Relaxed structures from a DFT study of the Σ3 (110)/(114)[1-10] asymmetric tilt grain boundary in rock-salt MgO

They can include metastable forms and reference structures, such as a clean host or a free molecule. Learned potentials proposed many of the starting structures, and made any amorphous part.

One form of the boundary (66 Mg and 66 O atoms), relaxed in r2SCAN:
132
Lattice="2.9725 0 0 0 12.6113 0 0 4.7109 33.6233" pbc="T T T"
Mg 0.743 1.054 0.732
O 0.743 3.147 0.724
Mg 0.743 5.258 0.738
O 0.743 7.361 0.752
Mg 0.743 9.453 0.755
O 0.743 11.562 0.756
O 2.229 1.036 2.221
Mg 2.229 3.163 2.217
O 2.229 5.259 2.215
Mg 2.229 7.353 2.245
O 2.229 9.469 2.249
Mg 2.229 11.554 2.232
Mg 0.743 1.072 3.68
O 0.743 3.137 3.669
Mg 0.743 5.248 3.718
O 0.743 7.369 3.73
Mg 0.743 9.444 3.738
O 0.743 11.566 3.757
O 2.229 1.007 5.197
Mg 2.229 3.205 5.209
O 2.229 5.248 5.163
Mg 2.229 7.279 5.243
O 2.229 9.506 5.234
Mg 2.229 11.572 5.188
O 0.743 3.086 6.53
Mg 0.743 1.184 6.552
Mg 0.743 5.204 6.745
O 0.743 7.269 6.701
Mg 0.743 9.262 6.723
O 0.743 11.809 6.92
O 2.229 9.403 8.04
O 2.229 4.839 8.137
Mg 2.229 11.265 8.096
Mg 2.229 7.431 8.371
Mg 0.743 3.393 8.523
O 2.229 1.814 8.952
O 0.743 6.854 9.623
Mg 0.743 13.279 9.722
O 2.229 11.785 9.978
Mg 2.229 5.467 10.056
O 0.743 4.002 10.58
Mg 0.743 10.283 10.667
Mg 2.229 2.728 11.133
O 2.229 9.069 11.199
Mg 0.743 7.617 11.468
O 0.743 13.89 11.6
O 2.229 6.176 12.08
Mg 2.229 12.494 12.16
Mg 0.743 4.829 12.574
O 0.743 11.147 12.584
O 2.229 3.389 13.087
Mg 2.229 9.678 13.117
Mg 0.743 2.015 13.613
O 0.743 8.307 13.61
Mg 2.229 6.915 14.043
O 2.229 13.22 14.09
O 0.743 5.5 14.572
Mg 0.743 11.806 14.603
Mg 2.229 4.119 15.068
O 2.229 10.421 15.076
O 0.743 2.705 15.573
Mg 0.743 9 15.574
O 2.229 7.606 16.073
Mg 2.229 13.914 16.08
Mg 0.743 6.217 16.547
O 0.743 12.517 16.568
O 2.229 4.805 17.055
Mg 2.229 11.106 17.077
Mg 0.743 3.408 17.544
O 0.743 9.716 17.55
Mg 2.229 8.322 18.049
O 2.229 14.617 18.051
O 0.743 6.902 18.547
Mg 0.743 13.203 18.555
Mg 2.229 5.516 19.02
O 2.229 11.822 19.051
O 0.743 4.102 19.534
Mg 0.743 10.408 19.581
O 2.229 9.016 20.013
Mg 2.229 15.307 20.01
Mg 0.743 7.644 20.507
O 0.743 13.934 20.536
O 2.229 6.175 21.039
Mg 2.229 12.494 21.05
Mg 0.743 4.828 21.463
O 0.743 11.146 21.544
O 2.229 3.432 22.023
Mg 2.229 9.705 22.155
O 0.743 8.253 22.424
Mg 0.743 14.595 22.49
Mg 2.229 7.039 22.956
O 2.229 13.32 23.043
O 0.743 5.537 23.645
Mg 0.743 11.856 23.568
Mg 2.229 4.043 23.901
O 2.229 10.468 24
O 0.743 15.508 24.671
Mg 2.229 13.929 25.1
Mg 0.743 9.891 25.252
Mg 0.743 6.058 25.528
O 0.743 12.484 25.486
O 0.743 7.919 25.583
O 2.229 5.513 26.704
Mg 2.229 8.06 26.9
O 2.229 10.053 26.922
Mg 2.229 12.119 26.878
O 2.229 14.236 27.093
Mg 2.229 16.138 27.071
Mg 0.743 5.75 28.435
O 0.743 7.817 28.39
Mg 0.743 10.043 28.38
Mg 0.743 14.117 28.414
O 0.743 16.315 28.426
O 0.743 12.074 28.46
O 2.229 5.757 29.867
Mg 2.229 7.878 29.886
O 2.229 9.953 29.893
Mg 2.229 12.075 29.905
Mg 2.229 16.251 29.944
O 2.229 14.186 29.954
Mg 0.743 5.768 31.391
O 0.743 7.853 31.374
Mg 0.743 9.969 31.378
O 0.743 12.063 31.409
Mg 0.743 14.16 31.406
O 0.743 16.286 31.402
O 2.229 5.76 32.868
Mg 2.229 7.87 32.868
O 2.229 9.961 32.871
Mg 2.229 12.064 32.885
O 2.229 14.176 32.899
Mg 2.229 16.268 32.891

One form of the boundary (132 Mg and 132 O atoms), relaxed in r2SCAN:
264
Lattice="5.945 0 0 0 12.6113 0 -1.4863 -3.0314 34.0773" pbc="T T T"
Mg 2.23 3.15 0.742
Mg 5.201 3.149 0.742
O 2.228 5.252 0.746
O 5.204 5.251 0.744
Mg 2.23 7.357 0.741
Mg 5.202 7.357 0.737
O 2.229 9.461 0.737
O 5.202 9.462 0.731
Mg 2.23 11.562 0.742
Mg 5.201 11.563 0.741
O 2.229 1.051 0.75
O 5.203 1.052 0.751
Mg 0.743 1.047 2.242
Mg 3.716 1.05 2.241
O 3.716 3.15 2.226
Mg 0.743 5.254 2.244
Mg 3.716 5.254 2.221
O 3.716 7.348 2.218
O 0.743 7.351 2.228
Mg 0.743 9.463 2.228
Mg 3.716 9.46 2.229
O 0.743 11.57 2.226
O 3.716 11.571 2.231
O 0.743 3.148 2.251
O 2.225 1.066 3.743
O 5.206 1.066 3.743
Mg 2.23 3.156 3.701
Mg 5.201 3.156 3.701
O 2.224 5.241 3.717
O 5.208 5.241 3.717
Mg 2.222 7.357 3.7
Mg 5.209 7.357 3.7
O 2.228 9.457 3.685
O 5.203 9.457 3.684
Mg 2.223 11.557 3.717
Mg 5.209 11.557 3.717
Mg 0.743 1.042 5.249
Mg 3.716 1.032 5.236
O 3.716 3.148 5.159
Mg 3.716 5.281 5.153
O 0.743 7.318 5.232
O 3.716 7.334 5.153
Mg 0.743 9.442 5.223
Mg 3.716 9.451 5.21
O 0.743 11.581 5.199
O 3.716 11.586 5.198
O 0.743 3.168 5.319
Mg 0.743 5.277 5.312
O 2.22 9.372 6.543
O 5.211 9.372 6.543
Mg 2.323 3.185 6.619
Mg 5.108 3.185 6.619
Mg 2.301 7.396 6.618
Mg 5.13 7.396 6.618
O 2.275 5.299 6.688
O 5.156 5.299 6.688
Mg 2.263 11.481 6.673
Mg 5.168 11.482 6.673
O 2.203 1.077 6.77
O 5.228 1.077 6.77
Mg 3.716 5.155 8.04
O 3.716 3.205 8.066
O 3.715 11.056 8.13
O 0.743 11.237 8.114
Mg 0.743 0.719 8.229
O 3.716 7.391 8.321
Mg 3.715 1.261 8.412
Mg 2.154 9.731 8.481
Mg 5.277 9.731 8.481
O 0.743 8.187 9.019
O 2.225 0.529 9.6
O 5.206 0.529 9.6
Mg 2.17 6.815 9.648
Mg 5.261 6.815 9.648
Mg 3.716 -0.853 10.015
Mg 0.743 -0.862 10.132
O 3.716 5.411 10.07
O 0.743 5.451 10.112
O 2.245 10.271 10.535
O 5.186 10.271 10.534
Mg 2.234 4.026 10.65
Mg 5.197 4.026 10.65
O 0.743 2.752 11.13
Mg 0.743 8.963 11.064
O 3.716 2.739 11.173
Mg 3.716 9.034 11.23
Mg 2.233 1.321 11.439
Mg 5.198 1.321 11.439
O 2.261 7.581 11.533
O 5.17 7.581 11.533
O 0.743 -0.156 12.062
O 3.716 -0.157 12.052
Mg 0.743 6.148 12.108
Mg 3.716 6.16 12.106
O 2.233 4.814 12.604
O 5.198 4.814 12.604
Mg 2.229 11.12 12.577
Mg 5.202 11.12 12.577
O 0.743 9.674 13.048
Mg 0.743 3.364 13.082
Mg 3.716 3.363 13.091
O 3.716 9.691 13.096
O 2.225 1.979 13.58
O 5.206 1.979 13.58
Mg 2.221 8.293 13.596
Mg 5.21 8.293 13.596
Mg 0.743 0.596 14.028
Mg 3.716 0.594 14.019
O 0.743 6.903 14.052
O 3.716 6.905 14.06
O 2.228 -0.823 14.554
O 5.204 -0.822 14.554
Mg 2.231 5.483 14.571
Mg 5.2 5.483 14.571
O 0.743 4.092 15.065
O 3.716 4.09 15.067
Mg 0.743 10.403 15.058
Mg 3.716 10.405 15.067
Mg 2.228 2.677 15.548
Mg 5.203 2.677 15.548
O 2.226 8.996 15.551
O 5.205 8.996 15.551
O 3.716 1.282 16.047
O 0.743 1.282 16.052
Mg 0.743 7.596 16.06
Mg 3.716 7.597 16.056
Mg 2.23 -0.113 16.531
Mg 5.201 -0.113 16.531
O 2.229 6.195 16.539
O 5.202 6.195 16.539
O 0.743 -1.516 17.038
O 3.716 -1.516 17.039
Mg 0.743 4.79 17.038
Mg 3.716 4.79 17.039
O -0.744 3.385 17.539
O 2.23 3.385 17.539
Mg -0.743 9.693 17.547
Mg 2.229 9.693 17.547
Mg 0.743 1.983 18.021
Mg 3.716 1.984 18.017
O 0.743 8.298 18.03
O 3.716 8.298 18.025
O -0.746 0.584 18.526
O 2.232 0.584 18.526
Mg -0.744 6.903 18.53
Mg 2.23 6.903 18.53
Mg 0.743 -0.825 19.01
Mg 3.716 -0.823 19.019
O 0.743 5.49 19.01
O 3.716 5.488 19.012
Mg -0.742 4.097 19.506
Mg 2.228 4.097 19.506
O -0.745 10.402 19.524
O 2.231 10.402 19.523
O 0.743 2.675 20.017
O 3.716 2.677 20.026
Mg 3.716 8.984 20.049
Mg 0.743 8.986 20.058
Mg -0.751 1.287 20.482
Mg 2.237 1.287 20.482
O -0.747 7.601 20.497
O 2.234 7.601 20.497
O 0.743 -0.111 20.982
O 3.716 -0.094 21.029
Mg 0.743 6.217 20.986
Mg 3.716 6.216 20.995
Mg -0.743 -1.54 21.5
Mg 2.23 -1.54 21.5
O -0.74 4.766 21.474
O 2.226 4.766 21.474
Mg 0.743 3.42 21.971
Mg 3.716 3.432 21.969
O 0.743 9.737 22.025
O 3.716 9.736 22.015
O -0.711 1.999 22.545
O 2.197 1.999 22.545
Mg -0.739 8.259 22.638
Mg 2.225 8.259 22.638
Mg 0.743 0.546 22.847
O 0.743 6.841 22.904
O 3.716 6.828 22.947
Mg 3.716 0.617 23.013
Mg -0.738 5.554 23.427
Mg 2.224 5.554 23.427
O -0.727 -0.691 23.543
O 2.213 -0.691 23.543
Mg 3.716 10.442 23.945
O 3.716 4.129 23.965
O 0.743 4.169 24.007
Mg 0.743 10.433 24.063
Mg -0.803 2.765 24.429
Mg 2.289 2.765 24.429
O -0.747 9.051 24.478
O 2.234 9.051 24.478
O 3.716 1.393 25.059
Mg -0.818 -0.151 25.597
Mg 2.305 -0.152 25.596
Mg 0.743 8.319 25.666
O 0.743 2.189 25.756
Mg 3.716 8.861 25.849
O 0.743 -1.476 25.947
O 3.716 -1.657 25.963
Mg 0.743 4.425 26.037
O 0.743 6.375 26.011
O -0.77 8.503 27.308
O 2.256 8.503 27.308
Mg -0.709 -1.902 27.404
Mg 2.196 -1.902 27.404
O -0.697 4.281 27.39
O 2.183 4.281 27.39
O -0.752 0.208 27.534
O 2.239 0.208 27.534
Mg -0.672 2.184 27.459
Mg 2.158 2.184 27.459
Mg -0.649 6.395 27.458
Mg 2.136 6.395 27.458
O 3.716 2.262 28.846
Mg 3.716 4.303 28.765
O 3.716 6.412 28.759
Mg 0.743 8.548 28.841
Mg 3.716 8.538 28.829
O 0.743 -2.006 28.879
O 3.716 -2.001 28.878
Mg 0.743 0.129 28.868
Mg 3.716 0.137 28.854
O 0.743 2.246 28.924
Mg 0.743 4.299 28.924
O 0.743 6.432 28.918
O -0.748 8.514 30.334
O 2.234 8.514 30.334
Mg -0.75 -1.977 30.36
Mg 2.236 -1.977 30.36
O -0.745 0.123 30.393
O 2.231 0.123 30.392
Mg -0.75 2.223 30.378
Mg 2.237 2.223 30.377
O -0.749 4.339 30.36
O 2.235 4.339 30.36
Mg -0.743 6.424 30.376
Mg 2.229 6.424 30.376
O 0.743 -1.991 31.846
Mg 0.743 0.12 31.848
Mg 3.716 0.117 31.849
O 3.716 2.229 31.849
Mg 3.716 4.326 31.833
O 3.716 6.432 31.827
Mg 0.743 8.53 31.837
Mg 3.716 8.533 31.835
O 3.716 -1.99 31.852
O 0.743 2.232 31.859
Mg 0.743 4.326 31.856
O 0.743 6.43 31.851
Mg -0.743 -1.983 33.336
Mg 2.229 -1.983 33.336
O -0.743 0.118 33.346
O 2.229 0.119 33.341
Mg -0.743 2.223 33.34
Mg 2.229 2.222 33.336
O -0.745 4.329 33.333
O 2.231 4.328 33.331
Mg -0.742 6.431 33.336
Mg 2.229 6.43 33.335
O -0.744 8.528 33.326
O 2.23 8.529 33.327

One form of the boundary (63 Mg and 63 O atoms), relaxed in r2SCAN:
126
Lattice="2.9725 0 0 0 12.6113 0 -1.4863 -1.4208 32.311" pbc="T T T"
Mg 0.743 1.043 0.732
O 0.743 3.138 0.718
Mg 0.743 5.261 0.735
O 0.743 7.366 0.749
Mg 0.743 9.461 0.777
O 0.743 11.566 0.761
O 2.229 1.046 2.234
Mg 2.229 3.163 2.165
O 2.229 5.246 2.198
Mg 2.229 7.353 2.239
O 2.229 9.472 2.257
Mg 2.229 11.554 2.26
Mg 0.743 1.048 3.71
O 0.743 3.134 3.672
Mg 0.743 5.297 3.734
O 0.743 7.357 3.704
Mg 0.743 9.42 3.764
O 0.743 11.578 3.776
Mg 2.229 3.244 4.995
O 2.229 5.172 5.091
O 2.229 1.211 5.236
Mg 2.229 7.31 5.238
O 2.229 9.405 5.24
Mg 2.229 11.454 5.276
Mg 0.743 0.883 6.702
O 0.743 7.047 6.675
O 0.743 11.514 6.715
Mg 0.743 9.417 6.818
Mg 2.229 5.567 7.089
O 0.743 4.032 7.592
O 2.229 1.12 7.977
O 2.229 9.063 8.175
Mg 2.229 2.969 8.294
Mg 2.229 11.755 8.441
Mg 0.743 7.646 8.662
O 2.229 6.184 9.147
O 0.743 11.158 9.652
Mg 0.743 4.909 9.751
Mg 2.229 9.749 10.124
O 2.229 3.428 10.187
O 0.743 8.324 10.657
Mg 0.743 2.011 10.858
Mg 2.229 6.993 11.195
O 2.229 0.747 11.285
Mg 0.743 11.912 11.544
O 0.743 5.562 11.678
O 2.229 10.48 12.133
Mg 2.229 4.183 12.247
Mg 0.743 9.117 12.641
O 0.743 2.819 12.725
Mg 2.229 1.352 13.236
O 2.229 7.683 13.156
O 0.743 -0.015 13.698
Mg 0.743 6.305 13.684
Mg 2.229 11.207 14.124
O 2.229 4.902 14.182
O 0.743 9.795 14.637
Mg 0.743 3.485 14.702
Mg 2.229 8.413 15.137
O 2.229 2.093 15.191
O 0.743 6.997 15.648
Mg 0.743 0.672 15.686
O -0.743 -0.71 16.155
Mg -0.743 5.595 16.155
Mg 0.743 10.518 16.625
O 0.743 4.193 16.663
O -0.743 9.097 17.12
Mg -0.743 2.778 17.174
Mg 0.743 7.706 17.609
O 0.743 1.396 17.674
O -0.743 6.289 18.129
Mg -0.743 -0.016 18.187
Mg 0.743 4.885 18.627
O 0.743 11.205 18.613
Mg -0.743 9.839 19.075
O -0.743 3.507 19.155
O 0.743 8.372 19.586
Mg 0.743 2.074 19.67
Mg -0.743 7.007 20.064
O -0.743 0.71 20.178
O 0.743 5.629 20.633
Mg 0.743 -0.722 20.767
O -0.743 10.443 21.026
Mg -0.743 4.197 21.116
Mg 0.743 9.179 21.453
O 0.743 2.867 21.654
O -0.743 7.762 22.124
Mg -0.743 1.441 22.187
Mg 0.743 6.281 22.56
O 0.743 0.032 22.659
O -0.743 5.007 23.164
Mg 0.743 3.545 23.649
Mg -0.743 -0.565 23.87
Mg -0.743 8.221 24.017
O -0.743 2.128 24.136
O -0.743 10.07 24.334
O 0.743 7.158 24.719
Mg -0.743 5.623 25.222
Mg 0.743 1.774 25.493
O 0.743 -0.323 25.596
O 0.743 4.143 25.636
Mg 0.743 10.308 25.609
Mg -0.743 -0.263 27.035
O -0.743 1.785 27.071
Mg -0.743 3.88 27.073
O -0.743 9.98 27.075
O -0.743 6.018 27.22
Mg -0.743 7.947 27.316
O 0.743 -0.387 28.535
Mg 0.743 1.77 28.547
O 0.743 3.833 28.607
Mg 0.743 5.894 28.577
O 0.743 8.057 28.639
Mg 0.743 10.143 28.601
Mg -0.743 -0.364 30.051
O -0.743 1.718 30.054
Mg -0.743 3.837 30.072
O -0.743 5.945 30.113
Mg -0.743 8.028 30.146
O -0.743 10.144 30.077
O 0.743 -0.376 31.55
Mg 0.743 1.73 31.534
O 0.743 3.825 31.562
Mg 0.743 5.929 31.576
O 0.743 8.053 31.593
Mg 0.743 10.147 31.579

One form of the boundary (66 Mg and 66 O atoms), relaxed in r2SCAN:
132
Lattice="2.9725 0 0 0 12.6113 0 0 4.6231 33.5469" pbc="T T T"
Mg 0.743 1.05 0.742
O 0.743 3.144 0.739
Mg 0.743 5.256 0.74
O 0.743 7.361 0.744
Mg 0.743 9.458 0.75
O 0.743 11.565 0.748
O 2.229 1.044 2.237
Mg 2.229 3.155 2.219
O 2.229 5.249 2.217
Mg 2.229 7.357 2.236
O 2.229 9.472 2.233
Mg 2.229 11.558 2.229
Mg 0.743 1.054 3.716
O 0.743 3.131 3.707
Mg 0.743 5.263 3.716
O 0.743 7.364 3.706
Mg 0.743 9.448 3.73
O 0.743 11.575 3.74
O 2.229 1.036 5.243
Mg 2.229 3.181 5.168
O 2.229 5.234 5.156
Mg 2.229 7.327 5.224
O 2.229 9.494 5.2
Mg 2.229 11.555 5.185
Mg 0.743 1.09 6.693
O 0.743 3.096 6.668
Mg 0.743 5.317 6.739
O 0.743 7.335 6.653
Mg 0.743 9.316 6.726
O 0.743 11.654 6.799
Mg 2.229 3.244 8.022
O 2.229 5.137 8.024
Mg 2.229 11.292 8.044
O 2.229 9.414 8.076
Mg 2.229 7.404 8.338
O 2.229 1.256 8.385
O 0.743 6.852 9.632
Mg 0.743 13.153 9.617
Mg 2.229 5.451 9.987
O 2.229 11.705 9.983
O 0.743 3.913 10.484
Mg 0.743 10.173 10.555
Mg 2.229 2.734 11.167
O 2.229 9.006 11.186
Mg 0.743 7.573 11.453
O 0.743 13.869 11.462
O 2.229 6.11 12.065
Mg 2.229 12.41 12.064
O 0.743 11.103 12.545
Mg 0.743 4.807 12.554
O 2.229 3.345 13.064
Mg 2.229 9.64 13.068
Mg 0.743 1.961 13.583
O 0.743 8.256 13.586
Mg 2.229 6.876 14.021
O 2.229 13.186 14.014
Mg 0.743 11.758 14.538
O 0.743 5.45 14.553
Mg 2.229 4.078 15.046
O 2.229 10.381 15.034
O 0.743 2.659 15.535
Mg 0.743 8.957 15.534
O 2.229 7.559 16.043
Mg 2.229 13.869 16.034
Mg 0.743 6.175 16.525
O 0.743 12.48 16.51
O 2.229 4.754 17.036
Mg 2.229 11.06 17.022
Mg 0.743 3.365 17.513
O 0.743 9.675 17.504
Mg 2.229 8.277 18.013
O 2.229 14.576 18.012
O 0.743 6.854 18.513
Mg 0.743 13.156 18.501
Mg 2.229 5.477 19.009
O 2.229 11.784 18.994
O 0.743 4.048 19.533
Mg 0.743 10.358 19.526
O 2.229 8.978 19.961
Mg 2.229 15.273 19.964
Mg 0.743 7.595 20.479
O 0.743 13.889 20.482
O 2.229 6.132 21.002
Mg 2.229 12.427 20.993
Mg 0.743 4.824 21.483
O 0.743 11.124 21.482
O 2.229 3.366 22.085
Mg 2.229 9.661 22.093
O 0.743 8.228 22.361
Mg 0.743 14.501 22.38
Mg 2.229 7.061 22.991
O 2.229 13.322 23.063
O 0.743 5.529 23.564
Mg 0.743 11.784 23.56
Mg 2.229 4.082 23.93
O 2.229 10.383 23.915
Mg 0.743 9.831 25.209
O 0.743 15.978 25.162
Mg 0.743 5.942 25.503
O 0.743 7.821 25.471
O 0.743 12.097 25.523
Mg 0.743 13.99 25.525
O 2.229 5.581 26.748
Mg 2.229 7.918 26.821
Mg 2.229 11.917 26.808
O 2.229 9.9 26.894
O 2.229 14.139 26.879
Mg 2.229 16.144 26.854
O 0.743 7.74 28.347
Mg 0.743 9.907 28.322
O 0.743 16.198 28.304
Mg 0.743 5.679 28.362
O 0.743 12 28.39
Mg 0.743 14.053 28.379
O 2.229 5.659 29.806
Mg 2.229 7.787 29.817
O 2.229 9.87 29.841
Mg 2.229 11.972 29.831
O 2.229 14.103 29.84
Mg 2.229 16.181 29.831
Mg 0.743 5.676 31.318
O 0.743 7.763 31.314
Mg 0.743 9.877 31.311
O 0.743 11.986 31.33
Mg 0.743 14.08 31.328
O 0.743 16.19 31.309
O 2.229 5.669 32.799
Mg 2.229 7.776 32.797
O 2.229 9.873 32.803
Mg 2.229 11.978 32.806
O 2.229 14.091 32.808
Mg 2.229 16.184 32.805

The cleaved cell (10 Mg and 10 O atoms), relaxed in r2SCAN:
20
Lattice="2.9725 0 0 0 4.2038 0 0 0 27.8626" pbc="T T F"
O 1.485 0.003 7.293
Mg 1.485 2.105 7.377
Mg 2.971 0.003 8.657
O 2.971 2.105 8.713
O 1.485 0.003 10.223
Mg 1.485 2.105 10.243
Mg 2.971 0.003 11.691
O 2.971 2.105 11.701
O 1.485 0.003 13.189
Mg 1.485 2.105 13.194
Mg 2.971 0.003 14.668
O 2.971 2.105 14.674
O 1.485 0.003 16.162
Mg 1.485 2.105 16.172
Mg 2.971 0.003 17.619
O 2.971 2.105 17.639
O 1.485 0.003 19.149
Mg 1.485 2.105 19.205
Mg 2.971 0.003 20.485
O 2.971 2.105 20.569
